Relaxed structures: P4/mmm PdHg(110) on Cmmm BiTi8O7(010)

6 cells of PdHg(110) on 4 of BiTi8O7(010), with [1-10] along [101]; the film is strained by −0.9% and −2.8% in the plane and +2.5% along its normal. The learned potential PET-MAD placed the film on the substrate, for up to three pairs of terminations. DFT then relaxed up to 6 Å on each side of the interface, with the rest of the substrate held and the rest of the film rigid, and the same atoms of each slab alone.

The interface (8 Bi, 36 Hg, 56 O, 36 Pd and 64 Ti atoms), relaxed in r2SCAN+rVV10:
200
Lattice="3.0122 7.7975 0 -9.0365 7.7975 0 0 0 43.2" pbc="T T F"
O -1.504 2.413 7.382
O -4.515 5.392 7.382
O -1.502 5.392 7.382
O 1.51 5.392 7.382
O -7.529 10.211 7.382
O -4.517 10.211 7.382
O -1.505 10.211 7.382
O -4.515 13.189 7.382
Ti 0.003 1.487 8.195
Ti -6.02 6.32 8.195
Ti -3.008 6.32 8.195
Ti 0.004 6.32 8.195
Ti -6.021 9.285 8.195
Ti -3.009 9.285 8.195
Ti 0.003 9.285 8.195
Ti -6.02 14.117 8.195
O -7.528 7.803 8.29
O -4.516 7.803 8.29
O -1.504 7.803 8.29
O 1.508 7.803 8.29
Ti -4.516 3.904 8.594
Ti -1.504 3.904 8.594
Ti 1.509 3.904 8.594
Ti -4.516 11.701 8.594
Ti -7.53 7.802 10.277
Ti -4.518 7.802 10.277
Ti -1.505 7.802 10.277
Ti 1.507 7.802 10.277
O -4.516 3.905 10.627
O -1.504 3.905 10.627
O 1.509 3.905 10.627
O -4.516 11.703 10.627
Ti 0.004 2.479 10.739
Ti -6.019 5.33 10.74
Ti -3.007 5.33 10.74
Ti 0.005 5.33 10.74
Ti -6.02 10.277 10.739
Ti -3.008 10.277 10.739
Ti 0.004 10.277 10.739
Ti -6.019 13.127 10.74
O -1.502 1.419 11.641
O -4.514 6.388 11.643
O -1.501 6.388 11.643
O 1.511 6.388 11.643
O -7.527 9.216 11.641
O -4.514 9.216 11.641
O -1.502 9.216 11.641
O -4.514 14.185 11.643
O 0 0 13.647
Ti -1.506 1.369 13.647
Bi -3.012 3.899 13.647
Bi 0 3.899 13.647
Ti -4.518 6.428 13.647
Ti -1.506 6.428 13.647
Ti 1.506 6.428 13.647
O -6.024 7.798 13.647
O -3.012 7.798 13.647
O 0 7.798 13.647
Ti -7.53 9.167 13.647
Ti -4.518 9.167 13.647
Ti -1.506 9.167 13.647
Bi -6.024 11.696 13.647
Bi -3.012 11.696 13.647
Ti -4.518 14.226 13.647
O -1.506 1.374 15.657
O -4.518 6.423 15.657
O -1.506 6.423 15.657
O 1.506 6.423 15.657
O -7.53 9.172 15.657
O -4.518 9.172 15.657
O -1.506 9.172 15.657
O -4.518 14.221 15.657
Ti 0 2.465 16.515
Ti -6.024 5.332 16.515
Ti -3.012 5.332 16.515
Ti 0 5.332 16.515
Ti -6.024 10.263 16.515
Ti -3.012 10.263 16.515
Ti 0 10.263 16.515
Ti -6.024 13.13 16.515
O -4.518 3.899 16.615
O -1.506 3.899 16.615
O 1.506 3.899 16.615
O -4.518 11.696 16.615
Ti -7.53 7.798 17.076
Ti -4.518 7.798 17.076
Ti -1.506 7.798 17.076
Ti 1.506 7.798 17.076
Ti -1.51 3.895 18.618
Ti -7.526 11.7 18.618
Ti -4.519 11.7 18.606
Ti -1.506 11.692 18.606
Ti -6.034 6.362 19.148
Ti -3.011 6.356 19.137
O -7.542 7.802 19.068
O -4.518 7.797 19.058
O -1.494 7.793 19.068
O 1.506 7.797 19.079
Ti -6.025 9.238 19.137
Ti -3.002 9.233 19.148
Ti -0.004 1.445 19.162
Ti 0.005 6.353 19.162
Ti 0.007 9.238 19.176
Ti -6.031 14.154 19.176
O -1.501 2.508 20.022
O -4.522 5.299 19.98
O -1.507 5.294 20.005
O 1.502 5.288 20.022
O -7.529 10.3 20.005
O -4.513 10.296 19.98
O -1.504 10.303 20
O -4.52 13.089 20
O -3.031 3.925 21.847
O -6.004 11.668 21.846
O -3.012 11.695 21.802
O 0.001 3.898 21.87
Bi -6.027 7.789 21.912
Bi -3.009 7.804 21.912
Ti -4.538 5.208 22.004
Ti -4.497 10.384 22.005
Ti -1.51 10.351 22.045
Ti -4.513 13.039 22.045
Ti -1.544 2.597 22.103
Ti -1.49 5.199 22.056
Ti 1.545 5.2 22.102
Bi -0.002 7.814 22.058
Ti -7.544 10.394 22.056
Bi -6.022 15.577 22.057
Pd -5.783 6.252 24.189
Pd -3.248 9.34 24.19
Pd 0.01 9.322 24.321
Pd -6.026 14.068 24.321
Hg -0.199 1.852 24.546
Hg 0.207 5.942 24.546
Pd -1.817 4.11 24.707
Hg -2.91 6.629 24.687
Hg -6.12 8.962 24.688
Pd -7.212 11.481 24.705
Hg -1.55 11.56 24.667
Hg -4.467 11.83 24.668
Hg 1.512 7.794 26.477
Hg -7.066 6.507 26.649
Hg -1.958 9.082 26.647
Pd -4.512 7.795 26.769
Hg 0.006 3.896 26.884
Pd -2.502 2.532 26.957
Hg -3.504 5.13 27.005
Pd -1.02 6.505 26.959
Pd -8.006 9.084 26.959
Hg -5.521 10.458 27.006
Pd -6.521 13.057 26.956
Pd -3.006 11.693 27.096
Hg -0.775 1.901 29.04
Hg 0.787 5.89 29.04
Hg -2.775 7.18 29.039
Hg -6.25 8.409 29.039
Pd -0.264 8.419 29.04
Pd -5.748 14.967 29.041
Pd -1.714 4.549 29.12
Pd -5.264 5.849 29.099
Pd -3.76 9.739 29.1
Pd -7.311 11.039 29.12
Hg -1.231 10.989 29.094
Hg -4.781 12.397 29.094
Pd -2.504 2.596 31.254
Hg 0.006 3.895 31.254
Hg -3.508 5.195 31.254
Hg -7.022 6.495 31.254
Pd -0.998 6.495 31.254
Pd -4.512 7.794 31.254
Hg 1.512 7.794 31.254
Pd -8.026 9.094 31.254
Hg -2.002 9.094 31.254
Hg -5.516 10.393 31.254
Pd -3.006 11.693 31.254
Pd -6.52 12.993 31.254
Hg -0.748 1.948 33.426
Pd -1.753 4.548 33.437
Pd -5.268 5.847 33.437
Hg 0.758 5.847 33.426
Hg -2.756 7.146 33.426
Hg -6.271 8.446 33.426
Pd -0.247 8.446 33.437
Pd -3.762 9.746 33.437
Pd -7.276 11.045 33.437
Hg -1.25 11.045 33.426
Hg -4.765 12.345 33.426
Pd -5.77 14.944 33.437
Pd -2.505 2.6 35.468
Pd -0.999 6.499 35.468
Pd -4.513 7.798 35.468
Pd -8.027 9.098 35.468
Pd -3.007 11.697 35.468
Pd -6.521 12.997 35.468
Hg 0.005 3.899 35.862
Hg -3.51 5.199 35.862
Hg -7.024 6.498 35.862
Hg 1.51 7.798 35.862
Hg -2.004 9.097 35.862
Hg -5.518 10.397 35.862

The strained slab of P4/mmm PdHg(110) alone (36 Hg and 36 Pd atoms), relaxed in r2SCAN+rVV10:
72
Lattice="3.0122 7.7975 0 -9.0365 7.7975 0 0 0 25.6" pbc="T T F"
Hg -0.745 1.945 7.138
Hg 0.762 5.844 7.138
Hg -2.752 7.144 7.138
Hg -6.267 8.443 7.137
Hg -1.246 11.043 7.137
Hg -4.761 12.342 7.139
Pd -1.748 4.545 7.517
Pd -5.262 5.844 7.517
Pd -0.242 8.443 7.517
Pd -3.756 9.743 7.517
Pd -7.271 11.042 7.517
Pd -5.765 14.941 7.517
Pd -2.501 2.595 9.549
Hg 0.009 3.895 9.53
Hg -3.505 5.194 9.53
Hg -7.019 6.494 9.529
Pd -0.995 6.494 9.549
Pd -4.509 7.793 9.549
Hg 1.515 7.793 9.53
Pd -8.024 9.093 9.549
Hg -1.999 9.093 9.53
Hg -5.514 10.392 9.53
Pd -3.004 11.692 9.548
Pd -6.517 12.991 9.548
Hg -0.743 1.944 11.717
Pd -1.747 4.543 11.69
Pd -5.262 5.843 11.69
Hg 0.763 5.843 11.717
Hg -2.752 7.142 11.717
Hg -6.266 8.442 11.717
Pd -0.242 8.442 11.69
Pd -3.756 9.742 11.69
Pd -7.27 11.041 11.69
Hg -1.245 11.041 11.717
Hg -4.76 12.341 11.717
Pd -5.764 14.94 11.69
Pd -2.499 2.593 13.891
Hg 0.01 3.892 13.891
Hg -3.504 5.192 13.891
Hg -7.018 6.491 13.891
Pd -0.993 6.491 13.891
Pd -4.507 7.791 13.891
Hg 1.516 7.791 13.891
Pd -8.021 9.091 13.891
Hg -1.998 9.09 13.891
Hg -5.512 10.39 13.891
Pd -3.001 11.69 13.891
Pd -6.515 12.989 13.891
Hg -0.744 1.945 16.063
Pd -1.749 4.544 16.074
Pd -5.263 5.844 16.074
Hg 0.762 5.843 16.063
Hg -2.752 7.143 16.063
Hg -6.266 8.443 16.063
Pd -0.243 8.443 16.074
Pd -3.757 9.742 16.074
Pd -7.271 11.042 16.074
Hg -1.246 11.042 16.063
Hg -4.76 12.341 16.063
Pd -5.765 14.941 16.074
Pd -2.501 2.597 18.105
Pd -0.994 6.495 18.105
Pd -4.509 7.795 18.105
Pd -8.023 9.095 18.105
Pd -3.002 11.694 18.105
Pd -6.517 12.993 18.105
Hg 0.009 3.896 18.499
Hg -3.505 5.195 18.499
Hg -7.019 6.495 18.499
Hg 1.515 7.794 18.499
Hg -1.999 9.094 18.499
Hg -5.513 10.394 18.499

The interface (8 Bi, 36 Hg, 56 O, 36 Pd and 64 Ti atoms), relaxed in r2SCAN+rVV10:
200
Lattice="3.0122 7.7975 0 -9.0365 7.7975 0 0 0 43.2" pbc="T T F"
Bi -6.021 7.787 7.309
Bi -3.009 7.787 7.309
Bi 0.003 7.787 7.309
Bi -6.021 15.584 7.309
O -3.015 3.889 7.479
O -0.003 3.889 7.479
O -6.027 11.686 7.479
O -3.015 11.686 7.479
Ti -1.507 2.537 7.75
Ti -7.531 10.335 7.75
Ti -4.519 10.335 7.75
Ti -1.507 10.335 7.75
Ti -4.523 5.237 7.754
Ti -1.51 5.237 7.754
Ti 1.502 5.237 7.754
Ti -4.523 13.034 7.754
O -1.505 2.519 9.643
O -4.519 5.274 9.646
O -1.507 5.274 9.646
O 1.505 5.274 9.646
O -7.529 10.316 9.643
O -4.517 10.316 9.643
O -1.505 10.316 9.643
O -4.519 13.072 9.646
Ti -0.001 1.415 10.496
Ti -6.025 6.378 10.499
Ti -3.013 6.378 10.499
Ti 0 6.378 10.499
Ti -6.026 9.212 10.496
Ti -3.013 9.212 10.496
Ti -0.001 9.212 10.496
Ti -6.025 14.175 10.499
O -7.533 7.796 10.576
O -4.52 7.796 10.576
O -1.508 7.796 10.576
O 1.504 7.796 10.576
Ti -1.507 3.896 11.061
Ti 1.506 3.896 11.061
Ti -4.519 11.694 11.061
Ti -1.507 11.694 11.061
Ti -7.53 7.798 12.576
Ti -4.518 7.798 12.576
Ti -1.506 7.798 12.576
Ti 1.506 7.798 12.576
O -4.518 3.899 13.037
O -1.506 3.899 13.037
O 1.506 3.899 13.037
O -4.518 11.696 13.037
Ti 0 2.465 13.137
Ti -6.024 5.332 13.137
Ti -3.012 5.332 13.137
Ti 0 5.332 13.137
Ti -6.024 10.263 13.137
Ti -3.012 10.263 13.137
Ti 0 10.263 13.137
Ti -6.024 13.13 13.137
O -1.506 1.374 13.995
O -4.518 6.423 13.995
O -1.506 6.423 13.995
O 1.506 6.423 13.995
O -7.53 9.172 13.995
O -4.518 9.172 13.995
O -1.506 9.172 13.995
O -4.518 14.221 13.995
O 0 0 16.004
Ti -1.506 1.369 16.004
Bi -3.012 3.899 16.004
Bi 0 3.899 16.004
Ti -4.518 6.428 16.004
Ti -1.506 6.428 16.004
Ti 1.506 6.428 16.004
O -6.024 7.798 16.004
O -3.012 7.798 16.004
O 0 7.798 16.004
Ti -7.53 9.167 16.004
Ti -4.518 9.167 16.004
Ti -1.506 9.167 16.004
Bi -6.024 11.696 16.004
Bi -3.012 11.696 16.004
Ti -4.518 14.226 16.004
O -1.503 1.37 18.003
O -4.52 6.429 17.999
O -1.504 6.43 17.999
O 1.504 6.432 18.004
O -7.524 9.166 18.004
O -4.517 9.168 17.999
O -1.501 9.17 17.998
O -4.517 14.228 18.004
Ti 0.004 2.457 18.873
Ti -6.024 5.34 18.87
Ti -3.009 5.341 18.868
Ti 0.002 5.343 18.872
Ti -6.022 10.256 18.873
Ti -3.012 10.257 18.868
Ti 0.003 10.259 18.87
Ti -6.024 13.142 18.873
O -4.516 3.901 18.967
O -1.502 3.898 18.975
O 1.508 3.901 18.974
O -4.519 11.701 18.976
Ti -7.537 7.798 19.442
Ti -4.514 7.798 19.433
Ti -1.506 7.802 19.433
Ti 1.518 7.802 19.442
Ti -4.516 3.899 20.961
Ti -1.498 3.889 20.971
Ti -7.529 11.697 20.969
Ti -4.521 11.706 20.972
O -7.509 7.793 21.447
O -4.522 7.794 21.439
O -1.497 7.803 21.439
O 1.491 7.803 21.447
Ti 0.007 1.457 21.546
Ti -6.028 6.325 21.525
Ti -3.018 6.342 21.507
Ti 0.003 6.342 21.508
Ti -6.021 9.256 21.508
Ti -3.001 9.256 21.508
Ti 0.008 9.273 21.526
Ti -6.027 14.141 21.547
O -1.506 5.311 22.234
O -4.513 10.286 22.236
O -1.486 2.504 22.305
O -4.503 5.293 22.252
O 1.49 5.31 22.262
O -7.509 10.288 22.262
O -1.515 10.305 22.255
O -4.532 13.092 22.306
Hg -9.008 7.79 24.445
Hg -5.455 6.558 24.603
Hg -0.51 9.012 24.599
Hg -1.991 5.203 24.715
Hg -3.976 10.372 24.713
Hg -7.5 11.684 24.666
Pd -1.026 2.569 24.771
Pd -2.984 7.788 24.838
Pd -4.941 13.008 24.767
Pd -4.488 3.886 24.883
Pd 0.524 6.49 24.852
Pd -6.487 9.08 24.854
Hg -2.722 3.214 26.892
Pd -0.21 4.532 26.913
Pd -3.746 5.828 26.943
Pd -7.256 7.146 26.918
Hg -1.226 7.142 26.927
Hg -4.737 8.433 26.929
Pd 1.292 8.428 26.917
Hg -8.291 9.718 26.858
Pd -2.218 9.745 26.944
Pd -5.754 11.043 26.913
Hg -3.244 12.36 26.89
Hg -6.709 13.653 26.857
Pd -0.966 2.592 29.062
Pd -4.488 3.889 29.073
Hg -1.975 5.181 29.09
Hg -5.502 6.486 29.094
Pd 0.546 6.479 29.051
Hg -9.006 7.787 29.085
Pd -2.981 7.787 29.076
Pd -6.51 9.096 29.051
Hg -0.462 9.088 29.095
Hg -3.988 10.393 29.09
Hg -7.5 11.686 29.077
Pd -4.997 12.982 29.062
Hg -2.731 3.238 31.262
Pd -0.22 4.538 31.262
Pd -3.735 5.838 31.262
Pd -7.249 7.137 31.262
Hg -1.225 7.137 31.262
Hg -4.739 8.437 31.262
Pd 1.286 8.437 31.262
Hg -8.254 9.736 31.262
Pd -2.228 9.736 31.262
Pd -5.743 11.036 31.262
Hg -3.233 12.335 31.262
Hg -6.747 13.635 31.262
Pd -0.976 2.591 33.445
Pd -4.49 3.89 33.445
Hg -1.979 5.19 33.434
Hg -5.494 6.489 33.434
Pd 0.53 6.49 33.445
Hg -9.008 7.789 33.434
Pd -2.984 7.789 33.445
Pd -6.498 9.089 33.445
Hg -0.473 9.088 33.434
Hg -3.987 10.388 33.434
Hg -7.502 11.688 33.434
Pd -4.992 12.988 33.445
Pd -0.222 4.542 35.476
Pd -3.736 5.842 35.476
Pd -7.25 7.141 35.476
Pd 1.284 8.441 35.476
Pd -2.23 9.741 35.476
Pd -5.744 11.04 35.476
Hg -2.733 3.242 35.87
Hg -1.227 7.141 35.87
Hg -4.741 8.44 35.87
Hg -8.255 9.74 35.87
Hg -3.235 12.339 35.87
Hg -6.749 13.639 35.87
